Relaxed surfaces of AsBaNbO5 (Pnma)

Miller indices refer to the conventional cell with roughly a = 7.2 Å, b = 5.6 Å, c = 12.6 Å. A slab's termination, or an adsorbate's site, needn't be the most stable one. Unless it was free, the lattice is the bulk crystal's, which may come from another functional.

A (001) slab (4 As, 4 Ba, 4 Nb and 20 O atoms), relaxed in r2SCAN:
32
Lattice="5.592 0 0 0 7.21 0 0 0 26.786" pbc="T T F"
O 4.194 3.92 7.925
As 1.398 6.848 8.16
O 1.398 1.235 8.885
Ba 4.194 1.432 8.98
O 0.025 6.177 9.102
O 2.771 6.177 9.102
Nb 4.194 4.772 9.446
O 0.006 3.611 10.282
O 2.79 3.611 10.282
Nb 1.398 2.439 11.055
O 2.828 1.051 11.374
O 5.56 1.051 11.374
Ba 1.398 5.791 11.614
O 4.194 5.998 11.611
As 4.194 0.366 12.352
O 1.398 3.183 12.677
O 1.398 6.788 14.109
As 4.194 3.971 14.434
Ba 1.398 2.186 15.172
O 4.194 2.393 15.175
O 2.828 4.656 15.412
O 5.56 4.656 15.412
Nb 1.398 6.044 15.731
O 0.006 0.006 16.504
O 2.79 0.006 16.504
Nb 4.194 1.167 17.34
O 0.025 2.572 17.684
O 2.771 2.572 17.684
Ba 4.194 5.037 17.806
O 1.398 4.84 17.901
As 1.398 3.243 18.626
O 4.194 0.316 18.861

A (111) slab (12 As, 12 Ba, 12 Nb and 60 O atoms), relaxed in r2SCAN with the first 36 atoms held:
96
Lattice="9.1244 0 0 3.4272 13.2386 0 0 0 28.296" pbc="T T F"
As 4.552 9.596 11.907
O 1.714 0.737 12.065
O 7.989 7.357 12.065
As 2.302 5.118 12.224
Ba 8.285 2.115 12.33
O 10.536 12.732 12.263
O 7.493 4.658 12.578
Ba 10.542 8.594 12.727
O 4.26 8.199 13.002
O 10.048 5.795 13.159
O 3.562 5.499 13.395
As 5.151 2.378 13.597
Nb 8.085 6.038 13.554
O 3.772 1.263 13.898
O 6.141 11.894 14.028
O 0 0 14.148
Nb 1.809 0.826 14.052
O 6.276 6.619 14.148
O 11.334 10.726 14.133
O 1.218 2.512 14.163
Nb 10.742 12.413 14.244
O 6.411 1.344 14.268
O 8.779 11.976 14.398
Nb 4.466 7.201 14.742
As 7.401 10.861 14.699
O 8.989 7.74 14.901
O 2.503 7.443 15.137
O 8.291 5.039 15.294
Ba 2.009 4.645 15.569
O 5.058 8.581 15.718
O 2.015 0.507 16.033
Ba 4.266 11.124 15.966
As 10.249 8.121 16.072
O 4.562 5.882 16.231
O 10.838 12.501 16.231
As 7.999 3.643 16.389
As 5.557 4.802 8.145
O 3.062 8.182 8.143
O 10.515 5.87 8.324
O 1.273 1.238 8.462
O 5.002 3.039 8.516
Ba 2.339 3.561 8.476
Ba 4.985 9.717 8.557
O 7.364 8.925 8.816
As 8.203 3.593 9.012
O 4.32 5.529 9.076
Nb 2.103 7.186 9.287
O 6.899 4.901 9.372
O 7.188 2.355 9.823
O 5.628 11.986 9.764
O 9.414 13.173 9.843
Nb 5.365 1.736 9.925
Nb 1.565 0.406 10.019
O 3.497 1.303 10.019
O 9.732 8.104 10.018
O 9.39 3.668 10.222
O 8.75 0.057 10.353
Nb 7.925 8.702 10.515
As 10.855 12.198 10.585
O 3.282 9.364 10.785
O 5.869 8.772 10.947
O 2.637 6.471 11.104
O 8.502 10.206 11.353
Ba 5.448 6.133 11.451
O 5.42 2.041 11.816
Ba 7.561 12.46 11.842
Ba 4.963 0.756 16.492
O 7.154 11.15 16.513
O 3.873 3.052 16.669
Ba 7.055 6.972 16.951
O 10.05 6.669 17.088
O 6.526 4.283 17.226
O 9.124 4.034 17.635
As 1.658 1.038 17.698
Nb 4.547 4.344 17.741
O 3.767 13.176 17.862
O 11.769 10.385 18.036
Nb 10.983 12.613 18.206
O 2.797 5.111 18.386
O 9.105 11.879 18.382
O 3.092 0.109 18.495
O 6.975 1.038 18.493
O 5.18 10.979 18.482
Nb 7.094 11.503 18.464
Nb 10.464 6.2 18.939
O 8.658 7.614 19.086
O 4.957 3.507 19.265
As 3.725 10.508 19.413
O 6.652 5.955 19.607
Ba 7.448 3.415 19.669
O 2.172 7.533 19.73
O 7.41 10.514 19.913
O 11.784 11.947 19.931
Ba 9.814 9.713 20.025
O 9.254 5.435 20.283
As 7.891 6.747 20.45

A (100) slab (8 As, 8 Ba, 8 Nb and 40 O atoms), relaxed in r2SCAN with the first 26 atoms held:
64
Lattice="5.592 0 0 0 12.4794 0 0 0 30.2199" pbc="T T F"
O 2.831 1.107 12.532
O 5.557 1.107 12.532
Nb 4.194 6.986 12.711
O 1.398 11.172 12.76
Ba 4.194 11.093 12.964
Ba 1.398 4.853 13.651
Nb 1.398 0.747 13.904
O 4.194 4.932 13.855
O 0.035 7.346 14.083
O 2.761 7.346 14.083
O 1.398 2.373 14.653
As 1.398 8.298 14.771
O 0 0 15.11
O 2.796 0 15.11
As 4.194 4.182 15.449
O 4.194 10.106 15.566
O 2.831 5.133 16.137
O 5.557 5.133 16.137
Nb 4.194 11.733 16.316
O 1.398 7.547 16.365
Ba 4.194 7.626 16.569
Ba 1.398 1.387 17.256
O 4.194 1.307 17.46
Nb 1.398 5.493 17.509
O 0.035 11.373 17.688
O 2.761 11.373 17.688
O 4.119 0.013 8.096
O 4.202 9.564 8.339
As 4.193 3.366 8.906
O 1.519 6.649 9.12
O 2.71 4.18 9.159
Ba 4.139 7.111 9.17
Nb 4.192 11.131 9.186
O 5.315 4.616 9.31
Ba 1.435 1.51 10.132
Nb 1.364 5.328 10.404
O 0.113 11.347 10.418
O 4.219 2.139 10.462
O 2.712 11.309 10.454
As 1.392 10.341 11.218
O 1.313 3.646 11.376
O 2.86 6.078 11.534
O 0.015 6.206 11.571
O 4.154 8.606 11.901
As 4.209 2.293 12.26
As 1.413 10.186 17.96
O 1.358 3.873 18.319
O 2.811 6.273 18.649
O 0.064 6.402 18.686
O 4.109 8.834 18.844
As 4.188 2.139 19.002
O 2.909 1.133 19.802
O 5.508 1.17 19.766
Nb 4.16 7.151 19.816
O 1.423 10.341 19.758
Ba 4.231 10.969 20.088
O 2.519 7.864 20.91
Nb 1.396 1.349 21.034
Ba 1.343 5.368 21.05
O 4.315 5.83 21.1
O 5.506 8.299 21.061
As 1.397 9.114 21.314
O 1.406 2.915 21.881
O 1.323 12.466 22.124

A (110) slab (12 As, 12 Ba, 12 Nb and 60 O atoms), relaxed in r2SCAN with the first 34 atoms held:
96
Lattice="9.1244 0 0 0 12.4794 0 0 0 28.6403" pbc="T T F"
As 5.151 2.058 11.903
As 1.125 8.298 12.319
O 1.218 2.373 12.391
O 3.772 1.107 12.558
O 8.291 5.133 12.614
Nb 1.809 0.747 12.85
O 6.411 1.307 12.88
Ba 2.009 4.853 13.005
O 0 0 13.215
O 4.562 6.24 13.215
Ba 7.115 7.626 13.426
O 2.714 11.172 13.551
Nb 7.315 11.733 13.581
O 0.833 7.346 13.817
O 5.352 11.373 13.873
O 7.907 10.106 14.04
As 7.999 4.182 14.112
As 3.974 10.421 14.528
O 4.066 3.867 14.6
O 2.015 1.107 14.823
O 6.621 5.133 14.767
O 0.135 4.932 15.089
Nb 4.658 5.493 15.059
Ba 4.858 1.387 15.214
O 7.411 0 15.425
O 2.849 6.24 15.425
Ba 0.839 11.093 15.635
Nb 1.039 6.986 15.791
O 5.562 7.547 15.76
O 3.682 11.373 16.026
O 8.201 7.346 16.082
O 1.631 8.613 16.25
As 1.724 2.058 16.322
As 6.822 8.298 16.737
O 6.503 0.687 7.9
O 4.618 2.84 8.098
O 2.553 5.309 8.216
O 0.599 0.109 8.305
Ba 5.371 5.263 8.429
As 4.323 9.154 8.377
Nb 4.938 1.14 8.547
O 3.391 12.412 8.582
O 7.954 6.289 8.97
Ba 1.27 7.417 8.969
O 2.67 9.829 9.011
O 5.46 10.137 9.181
Nb 1.747 11.632 9.216
O 4.224 7.655 9.396
As 2.37 4.282 9.575
O 0.012 10.368 9.742
O 7.377 3.761 10.051
Ba 8.211 1.267 10.237
O 5.425 1.043 10.433
O 0.886 5.075 10.405
As 7.668 9.846 10.423
Nb 8.056 5.364 10.549
O 3.627 5.074 10.604
O 6.186 6.229 10.998
O 1.758 12.348 10.967
Nb 4.469 6.988 11.35
Ba 4.375 11.054 11.323
O 8.921 7.681 11.35
O 7.227 11.195 11.49
O 2.43 7.314 11.626
O 5.041 8.606 11.929
O 6.932 2.366 16.712
O 0.418 1.074 17.014
O 4.746 4.955 17.15
Nb 7.504 0.749 17.291
O 3.052 1.442 17.29
Ba 7.598 4.814 17.317
O 5.787 12.468 17.642
O 1.091 6.109 17.673
O 8.346 11.313 18.036
Nb 3.917 11.604 18.091
As 4.305 3.606 18.217
O 6.548 7.283 18.207
O 1.963 11.315 18.235
Ba 3.762 7.507 18.404
O 4.596 10 18.589
O 2.836 4.128 18.898
As 0.479 10.522 19.065
O 7.749 1.415 19.244
Nb 1.102 5.392 19.425
O 6.513 3.897 19.459
O 0.178 3.589 19.629
O 4.019 0.05 19.671
Ba 1.579 1.178 19.672
O 8.582 6.172 20.058
Nb 7.035 7.38 20.093
Ba 6.602 11.503 20.211
As 7.65 2.914 20.263
O 2.25 6.349 20.335
O 0.295 11.549 20.425
O 7.355 9.079 20.543
O 5.47 6.926 20.741

A (211) slab (16 As, 16 Ba, 16 Nb and 80 O atoms), relaxed in r2SCAN with the first 49 atoms held:
128
Lattice="13.3066 0 0 4.7 12.8419 0 0 0 27.597" pbc="T T F"
O 12.383 0.211 11.72
O 15.755 10.569 11.719
As 0.594 1.173 11.789
O 11.483 6.573 11.963
Nb 13.432 6.134 12.244
Ba 6.641 6.807 12.188
As 7.248 3.237 12.29
O 15.26 5.349 12.317
As 9.965 7.46 12.343
O 10.957 11.77 12.317
Ba 10.572 3.89 12.445
Nb 3.782 4.563 12.389
O 5.73 4.124 12.67
As 16.619 9.524 12.844
O 1.458 0.128 12.914
O 4.83 10.486 12.913
Ba 13.295 10.175 13.006
O 13.838 7.567 13.24
O 14.674 12.687 13.23
O 9.193 6.225 13.398
Nb 6.778 10.747 13.364
O 7.184 9.018 13.592
O 8.112 3.65 13.769
O 12.91 4.991 13.789
O 4.402 6.332 13.808
O 8.607 11.412 13.789
O 5.329 0.965 13.985
O 3.32 3.757 14.18
Nb 10.435 12.077 14.213
O 11.982 2.416 14.338
O 15.846 10.138 14.348
Ba 17.225 12.649 14.571
As 9.201 0.459 14.733
O 11.055 9.854 14.663
O 12.383 12.338 14.665
O 6.783 5.858 14.907
Ba 15.248 6.092 15.133
As 2.548 2.523 15.234
Nb 8.732 5.42 15.189
Nb 12.388 3.848 15.333
O 10.56 4.634 15.261
As 5.265 6.745 15.288
O 6.257 11.055 15.261
Ba 5.872 3.176 15.389
O 14.337 3.409 15.615
As 11.919 8.809 15.789
O 13.437 9.771 15.857
O 14.765 12.255 15.859
Ba 8.595 9.46 15.951
O 9.706 12.133 7.001
O 2.316 0.781 7.178
As 11.41 11.733 7.393
Nb 8.245 12.739 8.097
O 8.906 6.628 8.151
O 8.311 3.849 8.297
O 13.296 5.289 8.381
O 11.288 10.336 8.441
Ba 9.039 1.436 8.646
O 2.783 5.769 8.777
As 14.434 6.649 8.764
O 7.262 11.125 8.761
O 11.657 12.761 8.83
Ba 2.049 2.881 8.937
Ba 11.038 7.728 9.099
O 4.041 1.26 9.176
O 6.339 5.912 9.24
Nb 8.432 5.332 9.272
As 12.111 4.148 9.371
Nb 4.56 6.489 9.389
O 4.587 8.251 9.393
O 15.612 12.414 9.462
O 10.588 4.986 9.609
Ba 4.685 11.131 9.938
As 8.219 10.255 10.008
O 9.421 11.563 10.079
O 1.307 0.726 10.257
O 13.955 6.92 10.406
Nb 11.511 11.313 10.426
O 11.714 9.582 10.848
O 13.261 11.912 10.842
O 12.83 4.335 10.923
O 9.076 7.057 10.884
O 9.955 1.638 11.004
O 3.457 3.261 11.216
O 7.967 4.452 11.198
O 4.344 6.065 11.168
Nb 15.184 12.728 11.221
O 7.178 10.76 11.345
Ba 3.89 0.666 11.746
O 9.146 6.817 16.173
O 10.105 12.006 16.25
O 4.585 5.482 16.404
Nb 15.42 10.044 16.353
O 8.042 4.165 16.612
O 3.429 2.831 16.668
O 15.925 8.333 16.658
O 17.244 10.819 16.66
O 0.584 0.498 17.133
O 11.997 3.367 17.195
Nb 5.685 11.584 17.195
O 13.826 5.948 17.305
O 7.715 11.649 17.323
O 11.127 9.258 17.358
As 9.147 12.535 17.679
Ba 12.824 11.949 17.795
O 14.922 10.529 18.085
O 7.624 2.052 18.329
As 10.978 2.155 18.281
Nb 4.553 5.349 18.33
Nb 7.968 3.797 18.428
Ba 1.059 2.807 18.471
Ba 11.199 5.757 18.475
O 8.472 8.68 18.491
O 6.023 4.282 18.825
O 2.795 4.955 18.834
O 9.863 11.339 18.834
O 9.856 3.54 18.864
As 14.515 6.224 18.887
O 4.843 6.982 18.915
O 5.531 10.874 18.857
O 8.5 5.841 19.009
Nb 10.495 9.526 19.133
Ba 3.648 9.322 19.164
O 12.084 2.068 19.512
As 8.332 7.451 19.743
O 13.489 5.19 19.755
O 12.003 9.997 19.879
O 10.163 7.81 20.066

A (210) slab (16 As, 16 Ba, 16 Nb and 80 O atoms), relaxed in r2SCAN with the first 54 atoms held:
128
Lattice="12.4794 0 0 0 13.3066 0 0 0 27.9198" pbc="T T F"
O 11.373 3.777 11.812
O 7.346 10.43 11.812
Ba 7.626 1.965 11.976
As 10.421 5.294 11.973
Ba 11.093 8.619 11.976
As 8.298 11.948 11.973
O 3.867 5.231 12.071
O 2.373 11.884 12.071
Nb 11.733 1.828 12.189
Nb 6.986 8.482 12.189
O 0 0 12.445
O 6.24 6.653 12.445
Nb 5.493 4.825 12.701
Nb 0.747 11.478 12.701
O 10.106 1.422 12.819
O 8.613 8.076 12.819
As 4.182 1.359 12.917
Ba 1.387 4.688 12.913
As 2.058 8.012 12.917
Ba 4.853 11.341 12.913
O 5.133 2.877 13.077
O 1.107 9.53 13.077
O 11.373 6.067 13.289
O 7.346 12.72 13.289
O 7.547 4.205 13.662
O 11.172 10.858 13.662
O 0 2.35 13.96
O 6.24 9.003 13.96
O 4.932 0.495 14.257
O 1.307 7.148 14.257
O 5.133 5.286 14.631
O 1.107 11.94 14.631
O 7.346 1.823 14.842
O 11.373 8.477 14.842
Ba 11.093 0.012 15.006
As 8.298 3.341 15.003
Ba 7.626 6.665 15.006
As 10.421 9.994 15.003
O 2.373 3.278 15.101
O 3.867 9.931 15.101
Nb 11.733 6.528 15.219
Nb 6.986 13.182 15.219
O 0 4.7 15.475
O 6.24 11.353 15.475
Nb 0.747 2.872 15.731
Nb 5.493 9.525 15.731
O 10.106 6.122 15.849
O 8.613 12.776 15.849
Ba 4.853 2.735 15.943
As 4.182 6.059 15.947
Ba 1.387 9.388 15.943
As 2.058 12.712 15.947
O 1.107 0.923 16.107
O 5.133 7.577 16.107
O 12.361 11.022 7.922
O 6.028 4.781 8.082
O 6.048 12.809 8.152
O 0.315 2.517 8.357
O 9.034 6.558 8.461
Ba 10.622 4.258 8.671
O 5.015 9.267 8.65
Ba 7.202 10.597 8.764
O 3.32 0.201 8.948
O 9.701 9.355 8.963
Nb 6.634 3.567 9.237
O 2.438 7.2 9.232
Nb 11.442 10.299 9.211
O 8.433 3.169 9.288
O 12.242 8.426 9.349
As 9.589 0.239 9.395
O 5.705 1.969 9.353
As 1.469 3.216 9.384
O 0.717 4.987 9.389
O 10.22 11.933 9.388
Ba 0.889 13.236 9.415
Nb 5.016 0.068 9.5
Ba 5.087 6.787 9.512
As 9.162 7.647 9.719
Nb 0.807 6.876 9.789
As 4.131 9.91 9.984
O 7.439 8.122 10.197
O 10.796 1.073 10.311
O 5.038 11.49 10.257
O 7.906 12.975 10.556
O 11.243 6.112 10.673
O 0.898 2.402 10.922
O 12.314 10.858 10.883
O 6.341 4.332 10.969
O 5.007 9.02 11.302
O 5.108 0.595 11.606
O 1.043 7.198 11.657
O 7.282 4.155 16.263
O 11.348 10.758 16.314
O 11.246 2.333 16.618
O 6.075 0.496 17.037
O 0.101 7.022 16.951
O 7.137 8.951 16.998
O 5.003 5.241 17.246
O 1.666 11.685 17.364
O 4.557 10.28 17.609
O 1.2 3.232 17.723
O 11.278 13.17 17.663
As 10.371 1.443 17.936
Nb 7.047 4.478 18.13
As 2.923 3.706 18.201
Ba 11.327 4.566 18.408
Nb 11.256 11.285 18.419
O 6.957 6.366 18.531
As 7.709 8.137 18.536
As 3.349 11.115 18.525
Ba 7.129 11.424 18.504
O 3.981 12.727 18.531
O 6.003 2.927 18.571
O 2.194 8.184 18.632
O 11.945 9.385 18.567
Nb 5.202 1.054 18.709
O 8.678 4.153 18.688
Nb 0.394 7.787 18.683
O 3.461 1.998 18.957
O 9.56 11.152 18.971
Ba 0.962 0.756 19.156
Ba 4.383 7.096 19.249
O 11.254 2.087 19.27
O 2.794 4.795 19.459
O 6.555 8.837 19.563
O 12.268 6.572 19.838
O 12.288 11.851 19.768
O 6.121 0.332 19.998

A (101) slab (16 As, 16 Ba, 16 Nb and 80 O atoms), relaxed in r2SCAN with the first 46 atoms held:
128
Lattice="11.184 0 0 0 14.4124 0 0 0 28.2859" pbc="T T F"
As 4.194 0.148 11.964
As 9.786 0.148 11.964
Ba 1.398 3.472 12.131
Ba 6.99 3.472 12.131
O 4.194 3.643 12.267
O 9.786 3.643 12.267
O 0.035 11.137 12.364
O 2.761 11.137 12.364
O 5.628 11.137 12.364
O 8.353 11.137 12.364
O 2.831 14.081 13.036
O 5.557 14.081 13.036
O 8.424 14.081 13.036
O 11.149 14.081 13.036
O 1.398 7.163 13.133
O 6.99 7.163 13.133
Ba 4.194 7.333 13.269
Ba 9.786 7.333 13.269
As 1.398 10.657 13.436
As 6.99 10.657 13.436
As 4.194 3.791 14.023
As 9.786 3.791 14.023
O 2.831 4.958 14.143
O 5.557 4.958 14.143
O 8.424 4.958 14.143
O 11.149 4.958 14.143
O 1.398 1.826 14.239
O 6.99 1.826 14.239
Nb 1.398 0.043 14.404
Nb 6.99 0.043 14.404
O 1.398 12.105 14.441
O 6.99 12.105 14.441
Ba 4.194 12.138 14.657
Ba 9.786 12.138 14.657
O 4.194 9.489 15.03
O 9.786 9.489 15.03
Nb 1.398 5.957 15.151
Nb 6.99 5.957 15.151
O 0 0 15.821
O 2.796 0 15.821
O 5.592 0 15.821
O 8.388 0 15.821
O 0 7.206 15.821
O 2.796 7.206 15.821
O 5.592 7.206 15.821
O 8.388 7.206 15.821
O 1.397 11.561 6.944
O 6.989 11.561 6.944
O 1.399 1.798 7.436
O 6.991 1.798 7.436
O 1.399 8.801 7.951
O 6.991 8.801 7.951
Ba 4.194 8.307 8.387
Ba 9.786 8.307 8.387
Nb 1.398 10.583 8.368
Nb 6.99 10.583 8.368
O 4.191 5.942 8.784
O 9.783 5.942 8.784
Nb 1.399 2.453 9.031
Nb 6.991 2.453 9.031
O 2.88 10.981 9.532
O 5.509 10.98 9.532
O 8.472 10.981 9.532
O 11.101 10.98 9.532
O 2.848 3.582 9.623
O 5.549 3.592 9.62
O 8.44 3.582 9.623
O 11.141 3.592 9.62
Nb 4.194 4.842 10.18
Nb 9.786 4.842 10.18
O 1.394 1.169 10.346
O 6.986 1.169 10.346
Ba 1.398 13.133 10.737
Ba 6.99 13.133 10.737
O 4.194 9.013 11.043
O 9.786 9.013 11.043
Nb 4.194 10.813 11.011
Nb 9.786 10.813 11.011
O 4.194 13.108 10.972
O 9.786 13.108 10.972
O 0.032 5.861 11.255
O 2.76 5.857 11.253
O 5.624 5.861 11.255
O 8.352 5.857 11.253
As 1.398 6.997 11.367
As 6.99 6.997 11.367
O 1.429 4.828 16.512
O 7.021 4.828 16.512
Nb 4.163 8.36 16.467
Nb 9.755 8.36 16.467
O 4.228 12.434 17.151
O 9.82 12.434 17.151
Nb 4.203 14.331 17.153
Nb 9.796 14.331 17.153
As 1.346 10.507 17.27
As 6.938 10.507 17.27
Ba 1.457 2.163 17.413
Ba 7.049 2.163 17.413
O 4.255 1.819 17.545
O 9.847 1.819 17.545
O 2.782 9.556 17.636
O 8.374 9.556 17.636
O 5.573 9.436 17.832
O 11.165 9.436 17.832
As 4.273 3.747 17.965
As 9.866 3.747 17.965
O 4.246 7.228 18.409
O 9.838 7.228 18.409
O 0.048 14.132 18.702
O 2.719 14.102 18.669
O 5.64 14.132 18.702
O 8.311 14.102 18.669
O 1.363 11.556 18.823
O 6.955 11.556 18.823
Ba 1.637 5.818 18.92
Ba 7.229 5.818 18.92
O 2.949 3.67 19.039
O 8.541 3.67 19.039
O 0.072 3.767 18.95
O 5.664 3.767 18.95
Ba 4.1 11.443 19.274
Ba 9.692 11.443 19.274
As 1.378 13.402 19.487
As 6.97 13.402 19.487
As 4.805 8.322 19.63
As 10.397 8.322 19.63
O 0.518 7.646 20.386
O 6.11 7.646 20.386

A (010) slab (8 As, 8 Ba, 8 Nb and 40 O atoms), relaxed in r2SCAN with the first 26 atoms held:
64
Lattice="7.21 0 0 0 12.4794 0 0 0 26.984" pbc="T T F"
Nb 1.206 0.747 12.094
Ba 5.064 1.387 12.094
O 0.457 2.373 12.094
O 4.061 3.867 12.094
Ba 1.459 4.853 12.094
Nb 4.811 5.493 12.094
O 5.955 7.547 12.094
As 0.339 8.298 12.094
As 3.944 10.421 12.094
O 2.35 11.172 12.094
O 0 0 13.492
O 2.578 1.107 13.528
O 6.183 5.133 13.528
O 3.605 6.24 13.492
O 1.027 7.346 13.457
O 4.632 11.373 13.457
O 4.86 1.307 14.89
As 3.266 2.058 14.89
As 6.871 4.182 14.89
O 1.255 4.932 14.89
Nb 2.399 6.986 14.89
Ba 5.751 7.626 14.89
O 3.148 8.613 14.89
O 6.753 10.106 14.89
Ba 2.146 11.093 14.89
Nb 6.004 11.733 14.89
O 3.679 5.78 8.062
O 0.466 6.291 8.336
O 2.183 12.424 8.287
O 6.383 10.399 8.574
O 4.804 0.799 8.762
O 2.981 8.223 8.799
As 2.86 1.351 8.878
As 7.153 4.684 9.024
Nb 2.44 6.459 9.09
Ba 5.579 7.649 9.194
Nb 5.849 11.9 9.425
Ba 1.762 10.242 9.48
O 1.561 4.496 9.649
O 6.252 5.186 10.585
O 7.186 12.455 10.605
O 2.596 1.084 10.683
O 1.047 7.551 10.705
O 4.585 11.339 10.682
O 3.619 6.245 10.758
O 7.196 0.005 16.226
O 2.558 1.312 16.279
O 6.23 5.099 16.302
O 1.009 7.323 16.301
O 3.629 6.216 16.379
O 4.563 11.425 16.399
O 2.044 10.736 17.335
Ba 1.843 4.002 17.504
Nb 4.966 5.66 17.559
Ba 5.236 1.409 17.79
Nb 1.165 0.22 17.894
As 3.662 10.924 17.96
As 0.745 7.591 18.106
O 0.624 1.983 18.185
O 6.011 7.039 18.222
O 4.432 4.159 18.41
O 3.139 0.052 18.648
O 1.422 6.184 18.697
O 7.136 12.02 18.922

A (011) slab (12 As, 12 Ba, 12 Nb and 60 O atoms), relaxed in r2SCAN with the first 46 atoms held:
96
Lattice="7.21 0 0 0 13.675 0 0 0 31.1093" pbc="T T F"
Ba 5.064 1.837 12.294
Ba 5.751 8.675 12.294
O 6.183 5.842 12.518
O 4.632 12.68 12.518
O 0.457 2.737 12.698
O 3.148 9.575 12.698
O 0 0 13.003
O 3.605 6.837 13.003
O 4.061 4.1 13.308
O 6.753 10.938 13.308
O 2.578 0.995 13.488
O 1.027 7.833 13.488
Ba 1.459 5 13.712
Ba 2.146 11.838 13.712
Nb 4.811 5.585 13.974
Nb 6.004 12.422 13.974
O 4.86 0.621 14.814
O 5.955 7.459 14.814
As 3.266 1.306 15.12
O 6.183 4.67 15.134
As 0.339 8.144 15.12
O 4.632 11.507 15.134
O 3.605 5.694 15.555
O 0 12.532 15.555
As 6.871 3.245 15.989
O 1.027 6.719 15.975
As 3.944 10.082 15.989
O 2.578 13.556 15.975
O 1.255 3.929 16.296
O 2.35 10.767 16.296
Nb 2.399 5.804 17.136
Nb 1.206 12.641 17.136
Ba 5.751 6.388 17.398
Ba 5.064 13.225 17.398
O 6.183 3.555 17.621
O 4.632 10.393 17.621
O 0.457 0.451 17.801
O 3.148 7.288 17.801
O 3.605 4.551 18.106
O 0 11.388 18.106
O 4.061 1.813 18.412
O 6.753 8.651 18.412
O 1.027 5.546 18.591
O 2.578 12.384 18.591
Ba 1.459 2.714 18.815
Ba 2.146 9.551 18.815
O 4.053 7.887 7.58
O 6.734 0.444 7.74
O 3.735 1.028 8.38
O 1.136 10.264 8.497
Ba 1.751 12.816 8.521
Ba 1.435 7.529 8.564
Nb 5.686 0.78 9.118
O 3.604 5.705 9.066
Nb 4.642 7.155 9.085
As 3.309 2.564 9.227
O 6.153 8.883 9.373
O 6.418 6.236 9.567
O 5.024 2.619 9.748
As 0.02 10.173 9.814
O 5.044 12.836 9.822
O 7.117 0.98 10.479
O 3.587 8.01 10.495
O 2.629 1.863 10.792
As 7.045 5.296 10.927
O 1.015 9.037 10.932
As 4.147 11.793 11.027
O 2.556 12.479 10.957
O 1.284 6.242 11.197
Nb 1.189 1.262 12.041
Nb 2.357 8.11 12.018
Nb 4.794 3.288 19.068
Nb 5.962 10.116 19.091
O 4.889 11.984 19.913
As 0.542 6.433 20.082
O 6.161 5.746 20.152
O 4.62 9.189 20.177
As 3.44 12.93 20.182
O 6.234 2.688 20.317
O 3.512 3.57 20.63
O 7.192 10.216 20.614
O 1.439 5.389 21.287
As 3.625 8.053 21.295
O 1.419 1.932 21.362
O 2.813 11.99 21.542
O 2.548 9.343 21.736
As 6.914 1.987 21.882
Nb 2.081 3.77 21.991
Nb 1.037 11.071 22.025
O 7.209 12.521 22.044
Ba 5.04 10.697 22.546
Ba 5.356 5.41 22.589
O 4.741 7.962 22.612
O 0.13 3.522 22.729
O 3.129 4.106 23.369
O 0.448 10.339 23.529

A (012) slab (12 As, 12 Ba, 12 Nb and 60 O atoms), relaxed in r2SCAN with the first 54 atoms held:
96
Lattice="7.21 0 0 0 16.7576 0 0 0 31.04" pbc="T T F"
O 5.955 14.018 12.228
Ba 5.064 5.698 12.281
O 0 3.732 12.397
O 3.605 12.111 12.397
Ba 2.146 1.766 12.512
O 1.255 10.204 12.565
As 0.339 14.576 12.729
Nb 6.004 2.243 12.94
O 0.457 6.432 12.939
O 1.027 12.959 13.109
O 2.578 4.533 13.162
O 6.183 9.444 13.714
O 4.632 1.018 13.767
O 4.061 7.545 13.936
Nb 2.399 11.734 13.936
As 3.944 16.158 14.147
O 4.86 3.773 14.31
Ba 5.751 12.211 14.363
O 0 1.866 14.479
O 3.605 10.245 14.479
Ba 1.459 8.279 14.594
O 2.35 16.717 14.647
As 3.266 4.332 14.811
Nb 4.811 8.756 15.022
O 3.148 12.945 15.022
O 2.578 2.714 15.191
O 1.027 11.045 15.244
O 6.183 7.531 15.849
O 4.632 15.957 15.796
Nb 1.206 1.489 16.018
O 6.753 14.057 16.018
As 6.871 5.913 16.229
Ba 5.064 1.966 16.446
O 5.955 10.286 16.393
O 0 0 16.561
O 3.605 8.379 16.561
O 1.255 6.472 16.73
Ba 2.146 14.792 16.677
As 0.339 10.844 16.893
O 0.457 2.7 17.104
Nb 6.004 15.269 17.104
O 2.578 0.801 17.326
O 1.027 9.227 17.273
O 6.183 5.712 17.878
O 4.632 14.044 17.931
O 4.061 3.812 18.101
Nb 2.399 8.002 18.1
As 3.944 12.426 18.311
O 4.86 0.041 18.475
Ba 5.751 8.478 18.528
O 3.605 6.513 18.643
O 0 14.892 18.643
Ba 1.459 4.547 18.759
O 2.35 12.985 18.812
As 7.095 13.834 8.065
O 1.614 13.407 8.374
O 0.262 15.469 8.69
O 3.05 16.509 9.321
O 6.378 13.121 9.554
Nb 2.144 15.007 9.553
O 4.087 11.317 9.784
As 3.455 3.81 10.06
O 3.643 13.995 10.22
Ba 5.527 16.237 10.325
O 1.957 3.125 10.432
O 7.187 5.626 10.423
Ba 1.571 11.678 10.434
O 3.001 5.413 10.696
Nb 4.891 12.453 10.844
O 1.195 14.881 11.179
O 4.612 2.839 11.611
Nb 1.105 5.195 11.72
O 6.207 11.239 11.677
O 6.774 0.932 11.922
As 6.859 9.596 12.101
As 3.254 0.649 18.939
O 3.169 9.313 19.118
Nb 4.71 5.05 19.32
O 1.007 7.406 19.429
O 2.602 15.763 19.363
O 4.8 12.122 19.861
Nb 1.286 14.55 20.196
O 6.606 4.832 20.344
O 3.582 4.618 20.617
O 5.562 7.12 20.608
Ba 5.176 15.324 20.606
Ba 1.922 10.766 20.715
O 0.038 13.007 20.82
As 7.059 6.435 20.98
O 0.482 15.685 21.256
Nb 5.749 11.996 21.487
O 2.773 13.882 21.486
O 6.655 10.493 21.719
O 3.867 11.533 22.35
O 5.219 13.595 22.666
As 3.49 13.169 22.975
